Relaxed surfaces of Pd16S7 (I-43m)

Miller indices refer to the conventional cell with roughly a = 8.9 Å. A slab's termination, or an adsorbate's site, needn't be the most stable one. Unless it was free, the lattice is the bulk crystal's, which may come from another functional.

A (111) slab with O added as an adsorbate (1 O, 48 Pd and 21 S atoms), relaxed in RPBE with the first 45 atoms held:
70
Lattice="12.9116 0 0 6.4558 11.1817 0 0 0 22.9351" pbc="T T F"
S 12.912 3.587 6.289
S 9.562 9.388 6.289
S 16.261 9.388 6.289
Pd 4.961 2.864 6.507
Pd 7.95 2.864 6.507
Pd 6.456 5.453 6.507
Pd 10.836 4.313 6.863
Pd 14.987 4.313 6.863
Pd 9.153 7.228 6.863
Pd 16.67 7.228 6.863
Pd 11.229 10.823 6.863
Pd 14.595 10.823 6.863
Pd 2.647 1.529 7.023
Pd 10.264 1.529 7.023
Pd 6.456 8.125 7.023
S 6.456 1.175 7.246
S 4.245 5.003 7.246
S 8.666 5.003 7.246
Pd 12.912 1.875 7.826
Pd 8.08 10.244 7.826
Pd 17.743 10.244 7.826
Pd 11.435 6.602 8.526
Pd 14.388 6.602 8.526
Pd 12.912 9.159 8.526
Pd 6.456 3.727 8.567
S 3.228 1.864 9.128
S 9.684 1.864 9.128
S 6.456 7.454 9.128
S 0 0 9.274
Pd 6.456 0.634 9.546
Pd 3.777 5.274 9.546
Pd 9.135 5.274 9.546
Pd 11.311 3.437 9.569
Pd 14.512 3.437 9.569
Pd 8.632 8.077 9.569
Pd 17.191 8.077 9.569
Pd 10.233 10.849 9.569
Pd 15.59 10.849 9.569
S 12.912 5.107 9.958
S 10.879 8.628 9.958
S 14.945 8.628 9.958
Pd 4.855 2.803 10.465
Pd 8.056 2.803 10.465
Pd 6.456 5.575 10.465
Pd 12.912 7.454 10.936
Pd 8.006 10.289 11.272
Pd 17.848 10.393 11.337
Pd 12.831 1.717 11.356
S 6.437 0.144 11.828
S 6.456 3.727 11.848
S 3.368 5.511 11.833
S 9.547 5.542 11.828
Pd 12.928 4.446 12.104
Pd 10.342 8.94 12.119
Pd 15.532 8.948 12.103
Pd 4.201 0.62 12.188
Pd 8.698 0.608 12.195
Pd 2.621 3.307 12.179
Pd 10.277 3.352 12.197
Pd 8.017 7.241 12.187
Pd 4.903 7.258 12.182
S 2.011 1.132 12.625
S 10.839 1.201 12.634
S 6.476 8.882 12.622
Pd 11.259 6.475 12.995
Pd 14.59 6.489 12.98
Pd 12.938 9.376 12.993
Pd 6.795 10.991 13.629
O 11.261 0.949 14.098
S 12.926 7.447 14.261

A (111) slab with O added as an adsorbate (1 O, 48 Pd and 21 S atoms), relaxed in RPBE with the first 40 atoms held:
70
Lattice="12.9116 0 0 6.4558 11.1817 0 0 0 22.9351" pbc="T T F"
S 12.912 7.454 6.022
Pd 0 0 6.977
Pd 11.319 6.535 7.435
Pd 14.504 6.535 7.435
Pd 12.912 9.293 7.435
S 2.008 1.16 7.848
S 10.903 1.16 7.848
S 6.456 8.863 7.848
Pd 4.224 0.606 8.274
Pd 8.687 0.606 8.274
Pd 2.637 3.355 8.274
Pd 10.274 3.355 8.274
Pd 12.912 4.402 8.334
Pd 4.869 7.22 8.274
Pd 8.043 7.22 8.274
Pd 10.268 8.981 8.334
Pd 15.555 8.981 8.334
S 6.456 3.727 8.526
S 6.456 0 8.671
S 3.228 5.591 8.671
S 9.684 5.591 8.671
Pd 12.912 1.705 9.274
Pd 7.932 10.329 9.274
Pd 17.891 10.329 9.274
Pd 12.912 7.454 9.499
Pd 4.855 2.803 9.97
Pd 8.056 2.803 9.97
Pd 6.456 5.575 9.97
S 12.912 5.107 10.477
S 10.879 8.628 10.477
S 14.945 8.628 10.477
Pd 6.456 0.634 10.889
Pd 11.311 3.437 10.867
Pd 14.512 3.437 10.867
Pd 3.777 5.274 10.889
Pd 9.135 5.274 10.889
Pd 8.632 8.077 10.867
Pd 17.191 8.077 10.867
Pd 10.233 10.849 10.867
Pd 15.59 10.849 10.867
S 3.206 1.851 11.204
S 9.693 1.859 11.207
S 6.456 7.48 11.204
S 6.46 11.179 11.297
Pd 11.418 6.59 11.792
Pd 14.403 6.593 11.817
Pd 12.914 9.18 11.792
Pd 6.522 3.689 11.91
Pd 12.882 1.918 12.662
Pd 8.17 10.192 12.712
Pd 17.692 10.249 12.662
S 6.398 1.339 13.159
S 8.495 4.971 13.159
S 4.133 5.068 13.205
Pd 2.66 1.56 13.329
Pd 10.21 1.56 13.337
Pd 6.435 8.098 13.329
Pd 9.171 7.192 13.518
Pd 11.269 10.825 13.518
Pd 14.896 4.334 13.567
Pd 10.697 4.391 13.558
Pd 16.606 7.296 13.567
Pd 14.458 10.904 13.558
Pd 4.884 2.959 13.957
Pd 6.335 5.473 13.957
Pd 7.938 2.871 14.098
S 12.786 3.701 14.113
S 9.713 9.301 14.135
S 16.099 9.44 14.113
O 9.447 9.455 15.617

A (111) slab (48 Pd and 21 S atoms), relaxed in RPBE with the first 45 atoms held:
69
Lattice="12.9116 0 0 6.4558 11.1817 0 0 0 22.9351" pbc="T T F"
S 12.912 3.587 6.289
S 9.562 9.388 6.289
S 16.261 9.388 6.289
Pd 4.961 2.864 6.507
Pd 7.95 2.864 6.507
Pd 6.456 5.453 6.507
Pd 10.836 4.313 6.863
Pd 14.987 4.313 6.863
Pd 9.153 7.228 6.863
Pd 16.67 7.228 6.863
Pd 11.229 10.823 6.863
Pd 14.595 10.823 6.863
Pd 2.647 1.529 7.023
Pd 10.264 1.529 7.023
Pd 6.456 8.125 7.023
S 6.456 1.175 7.246
S 4.245 5.003 7.246
S 8.666 5.003 7.246
Pd 12.912 1.875 7.826
Pd 8.08 10.244 7.826
Pd 17.743 10.244 7.826
Pd 11.435 6.602 8.526
Pd 14.388 6.602 8.526
Pd 12.912 9.159 8.526
Pd 6.456 3.727 8.567
S 3.228 1.864 9.128
S 9.684 1.864 9.128
S 6.456 7.454 9.128
S 0 0 9.274
Pd 6.456 0.634 9.546
Pd 3.777 5.274 9.546
Pd 9.135 5.274 9.546
Pd 11.311 3.437 9.569
Pd 14.512 3.437 9.569
Pd 8.632 8.077 9.569
Pd 17.191 8.077 9.569
Pd 10.233 10.849 9.569
Pd 15.59 10.849 9.569
S 12.912 5.107 9.958
S 10.879 8.628 9.958
S 14.945 8.628 9.958
Pd 4.855 2.803 10.465
Pd 8.056 2.803 10.465
Pd 6.456 5.575 10.465
Pd 12.912 7.454 10.936
Pd 7.945 10.324 11.229
Pd 12.904 1.781 11.316
Pd 17.829 10.304 11.301
S 6.45 0.146 11.833
S 6.456 3.727 11.848
S 3.356 5.518 11.834
S 9.554 5.524 11.833
Pd 12.901 4.474 12.113
Pd 10.278 8.977 12.098
Pd 15.495 8.959 12.111
Pd 4.19 0.63 12.177
Pd 8.712 0.623 12.175
Pd 2.629 3.322 12.179
Pd 10.274 3.326 12.176
Pd 4.894 7.244 12.179
Pd 8.005 7.24 12.177
S 1.983 1.147 12.63
S 10.913 1.154 12.642
S 6.453 8.893 12.628
Pd 11.236 6.517 12.985
Pd 14.577 6.497 12.988
Pd 12.89 9.374 12.984
Pd 12.906 0.002 13.534
S 12.909 7.456 14.275

A (111) slab with CO added as an adsorbate (1 C, 1 O, 48 Pd and 21 S atoms), relaxed in RPBE with the first 40 atoms held:
71
Lattice="12.9116 0 0 6.4558 11.1817 0 0 0 22.9351" pbc="T T F"
S 12.912 7.454 6.022
Pd 0 0 6.977
Pd 11.319 6.535 7.435
Pd 14.504 6.535 7.435
Pd 12.912 9.293 7.435
S 2.008 1.16 7.848
S 10.903 1.16 7.848
S 6.456 8.863 7.848
Pd 4.224 0.606 8.274
Pd 8.687 0.606 8.274
Pd 2.637 3.355 8.274
Pd 10.274 3.355 8.274
Pd 12.912 4.402 8.334
Pd 4.869 7.22 8.274
Pd 8.043 7.22 8.274
Pd 10.268 8.981 8.334
Pd 15.555 8.981 8.334
S 6.456 3.727 8.526
S 6.456 0 8.671
S 3.228 5.591 8.671
S 9.684 5.591 8.671
Pd 12.912 1.705 9.274
Pd 7.932 10.329 9.274
Pd 17.891 10.329 9.274
Pd 12.912 7.454 9.499
Pd 4.855 2.803 9.97
Pd 8.056 2.803 9.97
Pd 6.456 5.575 9.97
S 12.912 5.107 10.477
S 10.879 8.628 10.477
S 14.945 8.628 10.477
Pd 6.456 0.634 10.889
Pd 11.311 3.437 10.867
Pd 14.512 3.437 10.867
Pd 3.777 5.274 10.889
Pd 9.135 5.274 10.889
Pd 8.632 8.077 10.867
Pd 17.191 8.077 10.867
Pd 10.233 10.849 10.867
Pd 15.59 10.849 10.867
S 3.208 1.851 11.187
S 6.457 7.478 11.187
S 12.862 0.029 11.335
S 9.676 1.868 11.357
Pd 11.423 6.583 11.813
Pd 14.406 6.592 11.803
Pd 12.922 9.179 11.813
Pd 6.259 3.841 11.906
Pd 12.942 1.979 12.683
Pd 8.093 10.236 12.659
Pd 17.669 10.165 12.683
S 6.514 1.082 13.189
S 4.522 4.844 13.165
S 8.776 4.999 13.189
Pd 2.703 1.544 13.316
Pd 6.47 8.069 13.316
Pd 10.947 4.325 13.544
Pd 15.196 4.363 13.502
Pd 16.731 7.022 13.502
Pd 14.64 10.721 13.544
Pd 10.33 1.491 13.563
Pd 9.185 7.22 13.582
Pd 11.251 10.799 13.582
Pd 8 2.835 13.669
Pd 5.055 2.701 14.075
S 13.094 3.805 14.094
Pd 6.644 5.453 14.076
S 16.163 9.121 14.094
S 9.606 9.363 14.155
C 10.779 1.231 15.394
O 11.03 1.086 16.508

A (111) slab with CO added as an adsorbate (1 C, 1 O, 48 Pd and 21 S atoms), relaxed in RPBE with the first 45 atoms held:
71
Lattice="12.9116 0 0 6.4558 11.1817 0 0 0 22.9351" pbc="T T F"
S 12.912 3.587 6.289
S 9.562 9.388 6.289
S 16.261 9.388 6.289
Pd 4.961 2.864 6.507
Pd 7.95 2.864 6.507
Pd 6.456 5.453 6.507
Pd 10.836 4.313 6.863
Pd 14.987 4.313 6.863
Pd 9.153 7.228 6.863
Pd 16.67 7.228 6.863
Pd 11.229 10.823 6.863
Pd 14.595 10.823 6.863
Pd 2.647 1.529 7.023
Pd 10.264 1.529 7.023
Pd 6.456 8.125 7.023
S 6.456 1.175 7.246
S 4.245 5.003 7.246
S 8.666 5.003 7.246
Pd 12.912 1.875 7.826
Pd 8.08 10.244 7.826
Pd 17.743 10.244 7.826
Pd 11.435 6.602 8.526
Pd 14.388 6.602 8.526
Pd 12.912 9.159 8.526
Pd 6.456 3.727 8.567
S 3.228 1.864 9.128
S 9.684 1.864 9.128
S 6.456 7.454 9.128
S 0 0 9.274
Pd 6.456 0.634 9.546
Pd 3.777 5.274 9.546
Pd 9.135 5.274 9.546
Pd 11.311 3.437 9.569
Pd 14.512 3.437 9.569
Pd 8.632 8.077 9.569
Pd 17.191 8.077 9.569
Pd 10.233 10.849 9.569
Pd 15.59 10.849 9.569
S 12.912 5.107 9.958
S 10.879 8.628 9.958
S 14.945 8.628 9.958
Pd 4.855 2.803 10.465
Pd 8.056 2.803 10.465
Pd 6.456 5.575 10.465
Pd 12.912 7.454 10.936
Pd 7.929 10.332 11.175
Pd 12.906 1.783 11.305
Pd 17.824 10.298 11.299
S 6.443 0.131 11.829
S 6.456 3.727 11.847
S 3.355 5.52 11.823
S 9.564 5.537 11.829
Pd 12.91 4.456 12.108
Pd 15.51 8.958 12.107
Pd 4.177 0.63 12.163
Pd 8.7 0.626 12.174
Pd 2.641 3.331 12.182
Pd 10.265 3.335 12.174
Pd 4.894 7.232 12.182
Pd 8 7.25 12.164
Pd 10.268 8.981 12.224
S 1.965 1.169 12.627
S 10.9 1.162 12.625
S 6.429 8.898 12.626
Pd 11.277 6.492 12.99
Pd 14.583 6.491 12.975
Pd 12.93 9.352 12.989
Pd 12.864 0.026 13.515
C 9.81 9.249 14.046
S 12.949 7.433 14.298
O 9.542 9.406 15.156

A (111) slab with CO added as an adsorbate (1 C, 1 O, 48 Pd and 21 S atoms), relaxed in RPBE with the first 45 atoms held:
71
Lattice="12.9116 0 0 6.4558 11.1817 0 0 0 22.9351" pbc="T T F"
S 12.912 3.587 6.289
S 9.562 9.388 6.289
S 16.261 9.388 6.289
Pd 4.961 2.864 6.507
Pd 7.95 2.864 6.507
Pd 6.456 5.453 6.507
Pd 10.836 4.313 6.863
Pd 14.987 4.313 6.863
Pd 9.153 7.228 6.863
Pd 16.67 7.228 6.863
Pd 11.229 10.823 6.863
Pd 14.595 10.823 6.863
Pd 2.647 1.529 7.023
Pd 10.264 1.529 7.023
Pd 6.456 8.125 7.023
S 6.456 1.175 7.246
S 4.245 5.003 7.246
S 8.666 5.003 7.246
Pd 12.912 1.875 7.826
Pd 8.08 10.244 7.826
Pd 17.743 10.244 7.826
Pd 11.435 6.602 8.526
Pd 14.388 6.602 8.526
Pd 12.912 9.159 8.526
Pd 6.456 3.727 8.567
S 3.228 1.864 9.128
S 9.684 1.864 9.128
S 6.456 7.454 9.128
S 0 0 9.274
Pd 6.456 0.634 9.546
Pd 3.777 5.274 9.546
Pd 9.135 5.274 9.546
Pd 11.311 3.437 9.569
Pd 14.512 3.437 9.569
Pd 8.632 8.077 9.569
Pd 17.191 8.077 9.569
Pd 10.233 10.849 9.569
Pd 15.59 10.849 9.569
S 12.912 5.107 9.958
S 10.879 8.628 9.958
S 14.945 8.628 9.958
Pd 4.855 2.803 10.465
Pd 8.056 2.803 10.465
Pd 6.456 5.575 10.465
Pd 12.912 7.454 10.936
Pd 7.916 10.55 11.014
Pd 12.16 1.4 11.11
Pd 18.087 9.874 11.399
S 6.654 0.135 11.789
S 6.458 3.725 11.845
S 3.335 5.332 11.8
S 9.558 5.58 11.806
Pd 13.198 4.186 12.107
Pd 10.139 9.032 12.119
Pd 15.475 9.057 12.104
Pd 4.433 0.603 12.235
Pd 4.665 7.141 12.235
Pd 7.953 7.232 12.233
Pd 8.852 0.702 12.258
Pd 1.848 1.928 12.301
Pd 10.36 3.431 12.275
Pd 11.324 6.464 12.923
Pd 14.63 6.509 12.9
Pd 12.854 9.369 12.935
S 6.259 8.628 12.999
S 10.932 1.285 13.077
S 8.923 10.835 13.118
Pd 6.57 11.085 13.485
C 14.016 3.244 13.695
S 12.967 7.452 14.208
O 14.148 3.266 14.86

A (111) slab with H added as an adsorbate (1 H, 64 Pd and 28 S atoms), relaxed in RPBE with the first 44 atoms held:
93
Lattice="12.9116 0 0 6.4558 11.1817 0 0 0 25.5707" pbc="T T F"
S 0 0 6.097
Pd 6.456 3.727 6.966
Pd 12.912 1.88 7.444
Pd 8.084 10.242 7.444
Pd 17.739 10.242 7.444
S 6.456 1.43 7.801
S 4.466 4.876 7.801
S 8.446 4.876 7.801
Pd 2.631 1.519 8.334
Pd 10.281 1.519 8.334
Pd 10.654 4.354 8.262
Pd 15.169 4.354 8.262
Pd 9.097 7.05 8.262
Pd 16.726 7.05 8.262
Pd 6.456 8.144 8.334
Pd 11.355 10.96 8.262
Pd 14.468 10.96 8.262
S 12.912 3.836 8.584
S 12.912 7.454 8.591
S 9.777 9.264 8.584
S 16.046 9.264 8.584
Pd 4.979 2.875 9.274
Pd 7.932 2.875 9.274
Pd 6.456 5.432 9.274
Pd 0 0 9.499
Pd 11.311 6.531 9.97
Pd 14.512 6.531 9.97
Pd 12.912 9.302 9.97
S 2.033 1.174 10.477
S 10.879 1.174 10.477
S 6.456 8.834 10.477
Pd 4.279 0.623 10.867
Pd 8.632 0.623 10.867
Pd 2.679 3.395 10.867
Pd 10.233 3.395 10.867
Pd 12.912 4.361 10.889
Pd 4.855 7.164 10.867
Pd 8.056 7.164 10.867
Pd 10.233 9.001 10.889
Pd 15.59 9.001 10.889
S 6.456 3.727 11.161
S 6.456 0 11.307
S 3.228 5.591 11.307
S 9.684 5.591 11.307
Pd 12.938 1.695 11.904
Pd 7.957 10.315 11.906
Pd 17.912 10.312 11.904
Pd 12.943 7.437 12.152
Pd 8.031 2.818 12.618
Pd 4.911 2.814 12.661
Pd 6.475 5.522 12.661
S 12.944 5.083 13.13
S 10.935 8.596 13.13
S 14.981 8.612 13.13
Pd 3.664 5.339 13.446
Pd 6.511 0.562 13.533
Pd 11.367 3.417 13.547
Pd 14.549 3.417 13.525
Pd 9.225 5.263 13.533
Pd 8.699 8.068 13.538
Pd 17.227 8.055 13.525
Pd 10.274 10.796 13.538
Pd 15.636 10.811 13.547
S 6.513 11.149 13.766
S 3.262 1.818 13.861
S 9.68 1.866 13.931
S 6.512 7.447 13.861
Pd 11.488 6.544 14.47
Pd 14.408 6.591 14.508
Pd 12.989 9.143 14.47
Pd 5.503 4.277 14.988
Pd 13.073 1.771 15.252
Pd 8.076 10.247 15.292
Pd 17.914 10.156 15.252
Pd 7.909 2.888 15.464
S 6.75 0.846 15.866
S 9.098 4.913 15.866
Pd 10.367 1.469 16.017
Pd 2.894 1.622 16.043
Pd 6.499 7.864 16.043
Pd 2.531 4.362 16.092
H 15.162 6.155 16.093
Pd 3.943 6.809 16.092
Pd 11.284 4.233 16.214
Pd 9.241 7.216 16.189
Pd 14.888 10.474 16.214
Pd 11.283 10.753 16.189
S 13.392 3.473 16.761
S 16.6 9.029 16.761
S 9.595 9.369 16.788
Pd 5.418 2.43 16.993
Pd 7.061 5.275 16.993
S 4.791 4.688 17.168

A (111) slab with H added as an adsorbate (1 H, 64 Pd and 28 S atoms), relaxed in RPBE with the first 44 atoms held:
93
Lattice="12.9116 0 0 6.4558 11.1817 0 0 0 25.5707" pbc="T T F"
S 0 0 6.097
Pd 6.456 3.727 6.966
Pd 12.912 1.88 7.444
Pd 8.084 10.242 7.444
Pd 17.739 10.242 7.444
S 6.456 1.43 7.801
S 4.466 4.876 7.801
S 8.446 4.876 7.801
Pd 2.631 1.519 8.334
Pd 10.281 1.519 8.334
Pd 10.654 4.354 8.262
Pd 15.169 4.354 8.262
Pd 9.097 7.05 8.262
Pd 16.726 7.05 8.262
Pd 6.456 8.144 8.334
Pd 11.355 10.96 8.262
Pd 14.468 10.96 8.262
S 12.912 3.836 8.584
S 12.912 7.454 8.591
S 9.777 9.264 8.584
S 16.046 9.264 8.584
Pd 4.979 2.875 9.274
Pd 7.932 2.875 9.274
Pd 6.456 5.432 9.274
Pd 0 0 9.499
Pd 11.311 6.531 9.97
Pd 14.512 6.531 9.97
Pd 12.912 9.302 9.97
S 2.033 1.174 10.477
S 10.879 1.174 10.477
S 6.456 8.834 10.477
Pd 4.279 0.623 10.867
Pd 8.632 0.623 10.867
Pd 2.679 3.395 10.867
Pd 10.233 3.395 10.867
Pd 12.912 4.361 10.889
Pd 4.855 7.164 10.867
Pd 8.056 7.164 10.867
Pd 10.233 9.001 10.889
Pd 15.59 9.001 10.889
S 6.456 3.727 11.161
S 6.456 0 11.307
S 3.228 5.591 11.307
S 9.684 5.591 11.307
Pd 12.912 1.685 11.947
Pd 7.927 10.33 11.909
Pd 17.896 10.33 11.909
Pd 12.912 7.458 12.116
Pd 6.456 5.645 12.497
Pd 4.872 2.756 12.583
Pd 8.04 2.756 12.583
S 12.912 5.1 13.146
S 10.914 8.585 13.126
S 14.909 8.585 13.126
Pd 6.456 0.56 13.535
Pd 11.326 3.428 13.531
Pd 14.497 3.428 13.531
Pd 3.817 5.215 13.5
Pd 9.095 5.215 13.5
Pd 8.669 8.069 13.52
Pd 17.154 8.069 13.52
Pd 10.23 10.774 13.54
Pd 15.594 10.774 13.54
S 3.199 1.801 13.792
S 9.713 1.801 13.792
S 6.456 7.522 13.782
S 12.912 0.018 13.899
Pd 11.384 6.552 14.379
Pd 14.439 6.552 14.379
Pd 6.456 3.921 14.514
Pd 12.912 9.139 14.487
Pd 12.912 1.872 15.302
Pd 8.048 10.178 15.306
Pd 17.775 10.178 15.306
S 4.417 4.817 15.75
S 8.495 4.817 15.75
S 6.456 0.934 15.854
Pd 2.669 1.491 15.921
Pd 10.243 1.491 15.921
Pd 6.456 7.967 15.95
Pd 10.665 4.302 16.207
Pd 15.158 4.302 16.207
Pd 9.111 7.011 16.172
Pd 16.712 7.011 16.172
Pd 11.156 10.681 16.237
Pd 14.668 10.681 16.237
Pd 5.016 2.679 16.525
Pd 7.895 2.679 16.525
S 12.912 3.752 16.77
S 9.539 9.169 16.763
S 16.284 9.169 16.763
Pd 6.456 5.346 16.858
H 12.912 3.257 18.037

A (111) slab with H added as an adsorbate (1 H, 64 Pd and 28 S atoms), relaxed in RPBE with the first 48 atoms held:
93
Lattice="12.9116 0 0 6.4558 11.1817 0 0 0 25.5707" pbc="T T F"
Pd 4.95 2.858 6.41
Pd 7.962 2.858 6.41
S 12.912 3.667 6.366
Pd 6.456 5.466 6.41
S 9.632 9.348 6.366
S 16.191 9.348 6.366
Pd 10.798 4.328 6.886
Pd 15.025 4.328 6.886
Pd 9.147 7.187 6.886
Pd 16.676 7.187 6.886
Pd 11.261 10.848 6.886
Pd 14.562 10.848 6.886
Pd 2.677 1.546 7.123
Pd 10.234 1.546 7.123
Pd 6.456 8.09 7.123
S 6.456 1.24 7.26
S 4.301 4.971 7.26
S 8.61 4.971 7.26
Pd 12.912 1.872 7.826
Pd 8.077 10.246 7.826
Pd 17.746 10.246 7.826
Pd 6.456 3.727 8.51
Pd 11.412 6.589 8.652
Pd 14.411 6.589 8.652
Pd 12.912 9.186 8.652
S 3.207 1.852 9.248
S 9.704 1.852 9.248
S 6.456 7.478 9.248
S 0 0 9.274
Pd 6.456 0.634 9.546
Pd 3.777 5.274 9.546
Pd 9.135 5.274 9.546
Pd 11.311 3.437 9.569
Pd 14.512 3.437 9.569
Pd 8.632 8.077 9.569
Pd 17.191 8.077 9.569
Pd 10.233 10.849 9.569
Pd 15.59 10.849 9.569
S 12.912 5.107 9.958
S 10.879 8.628 9.958
S 14.945 8.628 9.958
Pd 4.855 2.803 10.465
Pd 8.056 2.803 10.465
Pd 6.456 5.575 10.465
Pd 12.912 7.454 10.936
Pd 12.912 1.705 11.161
Pd 7.932 10.329 11.161
Pd 17.891 10.329 11.161
S 6.456 0.081 11.77
S 6.456 3.703 11.846
S 3.297 5.551 11.783
S 9.615 5.551 11.783
Pd 4.258 0.67 12.228
Pd 8.654 0.67 12.228
Pd 12.912 4.394 12.207
Pd 4.864 7.196 12.237
Pd 8.047 7.196 12.237
Pd 10.275 8.982 12.201
Pd 15.549 8.982 12.201
Pd 2.714 3.357 12.263
Pd 10.197 3.357 12.263
S 2.005 1.16 12.571
S 10.906 1.16 12.571
S 6.456 8.888 12.551
Pd 11.272 6.505 13.073
Pd 14.551 6.505 13.073
Pd 12.912 9.348 13.054
Pd 6.456 5.222 13.54
Pd 6.456 11.171 13.587
S 12.912 7.465 14.393
S 12.912 3.826 14.467
S 9.75 9.25 14.459
S 16.073 9.25 14.459
Pd 2.598 1.502 14.721
Pd 10.313 1.502 14.721
Pd 6.456 8.06 14.718
Pd 11.329 10.953 14.793
Pd 14.494 10.953 14.793
Pd 4.904 3.022 14.873
Pd 8.008 3.022 14.873
Pd 10.726 4.343 14.877
Pd 15.098 4.343 14.877
H 6.456 6.365 14.947
Pd 9.205 7.054 14.962
Pd 16.618 7.054 14.962
S 6.456 1.353 15.391
Pd 12.912 1.882 15.626
Pd 8.077 10.227 15.617
Pd 17.747 10.227 15.617
S 4.126 4.993 15.966
S 8.785 4.993 15.966
Pd 6.456 5.172 16.246
S 6.456 11.167 16.976

A (111) slab with H added as an adsorbate (1 H, 64 Pd and 28 S atoms), relaxed in RPBE with the first 48 atoms held:
93
Lattice="12.9116 0 0 6.4558 11.1817 0 0 0 25.5707" pbc="T T F"
Pd 4.95 2.858 6.41
Pd 7.962 2.858 6.41
S 12.912 3.667 6.366
Pd 6.456 5.466 6.41
S 9.632 9.348 6.366
S 16.191 9.348 6.366
Pd 10.798 4.328 6.886
Pd 15.025 4.328 6.886
Pd 9.147 7.187 6.886
Pd 16.676 7.187 6.886
Pd 11.261 10.848 6.886
Pd 14.562 10.848 6.886
Pd 2.677 1.546 7.123
Pd 10.234 1.546 7.123
Pd 6.456 8.09 7.123
S 6.456 1.24 7.26
S 4.301 4.971 7.26
S 8.61 4.971 7.26
Pd 12.912 1.872 7.826
Pd 8.077 10.246 7.826
Pd 17.746 10.246 7.826
Pd 6.456 3.727 8.51
Pd 11.412 6.589 8.652
Pd 14.411 6.589 8.652
Pd 12.912 9.186 8.652
S 3.207 1.852 9.248
S 9.704 1.852 9.248
S 6.456 7.478 9.248
S 0 0 9.274
Pd 6.456 0.634 9.546
Pd 3.777 5.274 9.546
Pd 9.135 5.274 9.546
Pd 11.311 3.437 9.569
Pd 14.512 3.437 9.569
Pd 8.632 8.077 9.569
Pd 17.191 8.077 9.569
Pd 10.233 10.849 9.569
Pd 15.59 10.849 9.569
S 12.912 5.107 9.958
S 10.879 8.628 9.958
S 14.945 8.628 9.958
Pd 4.855 2.803 10.465
Pd 8.056 2.803 10.465
Pd 6.456 5.575 10.465
Pd 12.912 7.454 10.936
Pd 12.912 1.705 11.161
Pd 7.932 10.329 11.161
Pd 17.891 10.329 11.161
S 6.465 0.079 11.797
S 3.263 5.539 11.752
S 9.632 5.523 11.777
S 6.477 3.777 11.905
Pd 4.256 0.595 12.247
Pd 2.632 3.334 12.158
Pd 10.228 3.32 12.246
Pd 12.922 4.383 12.195
Pd 4.889 7.137 12.216
Pd 8.024 7.137 12.214
Pd 10.278 8.945 12.194
Pd 15.568 8.938 12.211
Pd 8.666 0.651 12.28
S 1.988 1.121 12.578
S 10.929 1.127 12.574
S 6.455 8.833 12.566
Pd 11.3 6.478 13.065
Pd 14.549 6.488 13.068
Pd 12.905 9.338 13.097
Pd 5.04 2.958 13.538
Pd 6.439 11.116 13.596
Pd 6.477 5.381 13.976
S 13.047 3.763 14.437
S 12.915 7.427 14.405
S 9.769 9.222 14.447
S 16.146 9.038 14.48
Pd 2.766 1.493 14.693
Pd 10.311 1.501 14.721
Pd 6.503 8.132 14.712
Pd 15.257 4.315 14.816
Pd 9.16 7.031 14.8
Pd 14.638 10.725 14.847
Pd 10.872 4.311 14.858
Pd 16.801 6.859 14.876
Pd 7.734 2.436 14.988
Pd 11.343 10.817 15.045
S 8.594 4.739 15.246
S 4.588 4.62 15.253
Pd 12.986 1.826 15.589
Pd 8.124 10.234 15.615
Pd 17.738 10.158 15.636
S 6.642 0.717 16.14
Pd 5.059 2.409 16.128
H 8.39 4.81 16.591
S 6.46 11.145 16.95

A (111) slab with O2H added as an adsorbate (1 H, 2 O, 64 Pd and 28 S atoms), relaxed in RPBE with the first 44 atoms held:
95
Lattice="12.9116 0 0 6.4558 11.1817 0 0 0 25.5707" pbc="T T F"
S 0 0 6.097
Pd 6.456 3.727 6.966
Pd 12.912 1.88 7.444
Pd 8.084 10.242 7.444
Pd 17.739 10.242 7.444
S 6.456 1.43 7.801
S 4.466 4.876 7.801
S 8.446 4.876 7.801
Pd 2.631 1.519 8.334
Pd 10.281 1.519 8.334
Pd 10.654 4.354 8.262
Pd 15.169 4.354 8.262
Pd 9.097 7.05 8.262
Pd 16.726 7.05 8.262
Pd 6.456 8.144 8.334
Pd 11.355 10.96 8.262
Pd 14.468 10.96 8.262
S 12.912 3.836 8.584
S 12.912 7.454 8.591
S 9.777 9.264 8.584
S 16.046 9.264 8.584
Pd 4.979 2.875 9.274
Pd 7.932 2.875 9.274
Pd 6.456 5.432 9.274
Pd 0 0 9.499
Pd 11.311 6.531 9.97
Pd 14.512 6.531 9.97
Pd 12.912 9.302 9.97
S 2.033 1.174 10.477
S 10.879 1.174 10.477
S 6.456 8.834 10.477
Pd 4.279 0.623 10.867
Pd 8.632 0.623 10.867
Pd 2.679 3.395 10.867
Pd 10.233 3.395 10.867
Pd 12.912 4.361 10.889
Pd 4.855 7.164 10.867
Pd 8.056 7.164 10.867
Pd 10.233 9.001 10.889
Pd 15.59 9.001 10.889
S 6.456 3.727 11.161
S 6.456 0 11.307
S 3.228 5.591 11.307
S 9.684 5.591 11.307
Pd 17.889 10.342 11.822
Pd 7.928 10.356 11.937
Pd 12.949 1.672 11.98
Pd 12.932 7.469 12.118
Pd 4.785 2.766 12.481
Pd 8.078 2.874 12.627
Pd 6.532 5.561 12.625
S 12.979 5.189 13.12
S 10.974 8.646 13.12
S 14.989 8.667 13.122
Pd 6.503 0.717 13.505
Pd 11.43 3.498 13.543
Pd 14.54 3.493 13.492
Pd 3.885 5.288 13.505
Pd 9.243 5.319 13.529
Pd 8.736 8.142 13.539
Pd 17.234 8.14 13.495
Pd 10.281 10.843 13.48
Pd 15.651 10.876 13.5
S 9.795 1.899 13.781
S 6.531 7.543 13.77
S 3.193 1.846 13.885
S 0.135 0.117 14.038
Pd 14.514 6.66 14.385
Pd 13 9.245 14.39
Pd 11.493 6.631 14.468
Pd 6.16 3.542 14.611
Pd 17.768 10.287 15.27
Pd 13.124 2.028 15.419
Pd 8.293 10.369 15.381
S 6.562 1.423 15.773
S 4.55 5.052 15.763
S 8.937 5.098 15.833
Pd 10.389 1.605 15.896
Pd 6.568 8.235 15.877
Pd 2.94 1.691 16.13
Pd 15.238 4.515 16.11
Pd 16.794 7.242 16.139
Pd 11.466 10.916 16.106
Pd 14.629 10.972 16.137
Pd 9.253 7.337 16.234
Pd 11.058 4.353 16.252
Pd 6.741 5.589 16.405
Pd 8.149 3.016 16.477
S 16.173 9.376 16.683
S 13.189 3.869 16.824
S 9.891 9.431 16.766
Pd 5.076 3.054 17.009
O 2.71 1.486 18.143
O 3.78 2.31 18.751
H 3.255 3.062 19.096
